Relaxed structures: Fm-3m Pt(100) on Fm-3m TbN(100)

8 cells of Pt(100) on 5 of TbN(100), with [010] along [01-3]; the film is strained by −1.2% and −1.2% in the plane and +2.0% along its normal. The learned potential PET-MAD placed the film on the substrate, for up to three pairs of terminations. DFT then relaxed up to 6 Å on each side of the interface, with the rest of the substrate held and the rest of the film rigid, and the same atoms of each slab alone.

The interface (N45Pt48Tb45), relaxed in r2SCAN+rVV10:
138
Lattice="3.4758 6.9516 0 -6.9516 3.4758 0 0 0 46.08" pbc="T T F"
N -1.743 1.734 7.084
Tb -3.476 3.474 7.05
Tb 0 3.474 7.05
N -5.219 5.21 7.084
N -1.743 5.21 7.084
N 1.733 5.21 7.084
Tb -3.476 6.95 7.05
Tb 0 6.95 7.05
N -1.743 8.686 7.084
Tb -3.476 10.425 7.05
Tb -1.734 1.739 9.423
N -3.481 3.474 9.407
N -0.005 3.474 9.407
Tb -5.21 5.214 9.423
Tb -1.734 5.214 9.423
Tb 1.742 5.214 9.423
N -3.481 6.95 9.407
N -0.005 6.95 9.407
N 3.47 6.95 9.407
Tb -1.734 8.69 9.423
Tb 0 0 11.866
N -1.738 1.738 11.866
Tb -3.476 3.476 11.866
Tb 0 3.476 11.866
N -5.214 5.214 11.866
N -1.738 5.214 11.866
N 1.738 5.214 11.866
Tb -3.476 6.952 11.866
Tb 0 6.952 11.866
N -1.738 8.69 11.866
N 0 0 14.324
Tb -1.738 1.738 14.324
N -3.476 3.476 14.324
N 0 3.476 14.324
Tb -5.214 5.214 14.324
Tb -1.738 5.214 14.324
Tb 1.738 5.214 14.324
N -3.476 6.952 14.324
N 0 6.952 14.324
Tb -1.738 8.69 14.324
Tb 0 0 16.782
N -1.738 1.738 16.782
Tb -3.476 3.476 16.782
Tb 0 3.476 16.782
N -5.214 5.214 16.782
N -1.738 5.214 16.782
N 1.738 5.214 16.782
Tb -3.476 6.952 16.782
Tb 0 6.952 16.782
N -1.738 8.69 16.782
N 0 0 19.24
Tb -1.738 1.738 19.24
N -3.476 3.476 19.24
N 0 3.476 19.24
Tb -5.214 5.214 19.24
Tb -1.738 5.214 19.24
Tb 1.738 5.214 19.24
N -3.476 6.952 19.24
N 0 6.952 19.24
Tb -1.738 8.69 19.24
Tb 0 0 21.698
N -1.738 1.738 21.698
Tb -3.476 3.476 21.698
Tb 0 3.476 21.698
N -5.214 5.214 21.698
N -1.738 5.214 21.698
N 1.738 5.214 21.698
Tb -3.476 6.952 21.698
Tb 0 6.952 21.698
N -1.738 8.69 21.698
N -0.005 0.005 24.145
N -3.468 3.48 24.145
N 0.001 3.474 24.122
N -3.482 6.945 24.146
N 0.006 6.943 24.146
Tb -1.738 8.688 24.122
Tb -1.736 1.72 24.151
Tb -5.196 5.213 24.151
Tb -1.754 5.211 24.151
Tb 1.738 5.228 24.151
N -1.737 8.687 26.377
N -1.685 1.7 26.509
Tb 0.003 3.472 26.494
N -1.768 5.157 26.511
N 1.687 5.242 26.512
N -5.178 5.261 26.51
Tb -3.485 3.422 26.614
Tb -6.898 3.463 26.618
Tb -3.465 7.003 26.619
Tb -0.052 6.959 26.615
Pt -1.22 1.838 28.602
Pt -1.631 4.681 28.603
Pt 1.222 5.108 28.606
Pt -5.312 5.715 28.604
Pt -4.285 3.389 29.324
Pt -2.647 6.996 29.325
Pt -0.055 7.746 29.327
Pt -3.399 9.584 29.322
Pt 0.007 3.452 30.523
Pt -2.449 2.623 31.071
Pt -6.114 4.47 31.067
Pt -3.463 5.189 31.108
Pt -0.815 5.909 31.07
Pt 1.751 6.925 31.108
Pt -4.486 7.751 31.066
Pt -1.728 8.665 31.235
Pt -0.844 1.746 33.056
Pt -4.313 3.47 33.073
Pt -1.69 4.306 33.057
Pt 0.87 5.152 33.058
Pt -5.236 6.068 33.057
Pt -2.614 6.906 33.072
Pt 0.032 7.774 33.073
Pt -3.483 9.551 33.072
Pt -2.594 2.58 35.044
Pt 0.013 3.449 35.044
Pt -6.07 4.318 35.044
Pt -3.463 5.186 35.044
Pt -0.856 6.055 35.044
Pt 1.751 6.924 35.044
Pt -4.332 7.793 35.044
Pt -1.725 8.662 35.044
Pt -0.857 1.71 37.043
Pt -4.332 3.448 37.043
Pt -1.726 4.317 37.043
Pt 0.881 5.186 37.043
Pt -5.201 6.055 37.043
Pt -2.594 6.923 37.043
Pt 0.012 7.792 37.043
Pt -3.463 9.53 37.043
Pt -2.596 2.581 38.992
Pt 0.011 3.449 38.992
Pt -6.072 4.319 38.992
Pt -3.465 5.187 38.992
Pt -0.858 6.056 38.992
Pt 1.749 6.925 38.992
Pt -4.334 7.794 38.992
Pt -1.727 8.663 38.992

The strained slab of Fm-3m Pt(100) alone (Pt48), relaxed in r2SCAN+rVV10:
48
Lattice="3.4758 6.9516 0 -6.9516 3.4758 0 0 0 23.04" pbc="T T F"
Pt -0.848 1.698 6.615
Pt -4.323 3.435 6.615
Pt -1.717 4.305 6.615
Pt 0.89 5.173 6.615
Pt -5.193 6.042 6.615
Pt -2.586 6.911 6.615
Pt 0.021 7.78 6.615
Pt -3.454 9.518 6.615
Pt -2.585 2.566 8.552
Pt 0.022 3.434 8.552
Pt -6.061 4.303 8.552
Pt -3.454 5.172 8.552
Pt -0.847 6.041 8.552
Pt 1.759 6.91 8.552
Pt -4.323 7.779 8.552
Pt -1.716 8.648 8.552
Pt -0.847 1.696 10.532
Pt -4.323 3.433 10.532
Pt -1.716 4.302 10.532
Pt 0.891 5.171 10.532
Pt -5.191 6.04 10.532
Pt -2.585 6.909 10.532
Pt 0.022 7.778 10.532
Pt -3.454 9.516 10.532
Pt -2.584 2.564 12.516
Pt 0.023 3.433 12.516
Pt -6.06 4.302 12.516
Pt -3.453 5.17 12.516
Pt -0.846 6.04 12.516
Pt 1.761 6.908 12.516
Pt -4.322 7.777 12.516
Pt -1.715 8.646 12.516
Pt -0.847 1.694 14.515
Pt -4.322 3.432 14.515
Pt -1.716 4.301 14.515
Pt 0.891 5.17 14.515
Pt -5.191 6.039 14.515
Pt -2.585 6.907 14.515
Pt 0.022 7.776 14.515
Pt -3.454 9.514 14.515
Pt -2.586 2.565 16.465
Pt 0.021 3.433 16.465
Pt -6.062 4.303 16.465
Pt -3.455 5.171 16.465
Pt -0.848 6.04 16.465
Pt 1.759 6.909 16.465
Pt -4.324 7.778 16.465
Pt -1.717 8.647 16.465
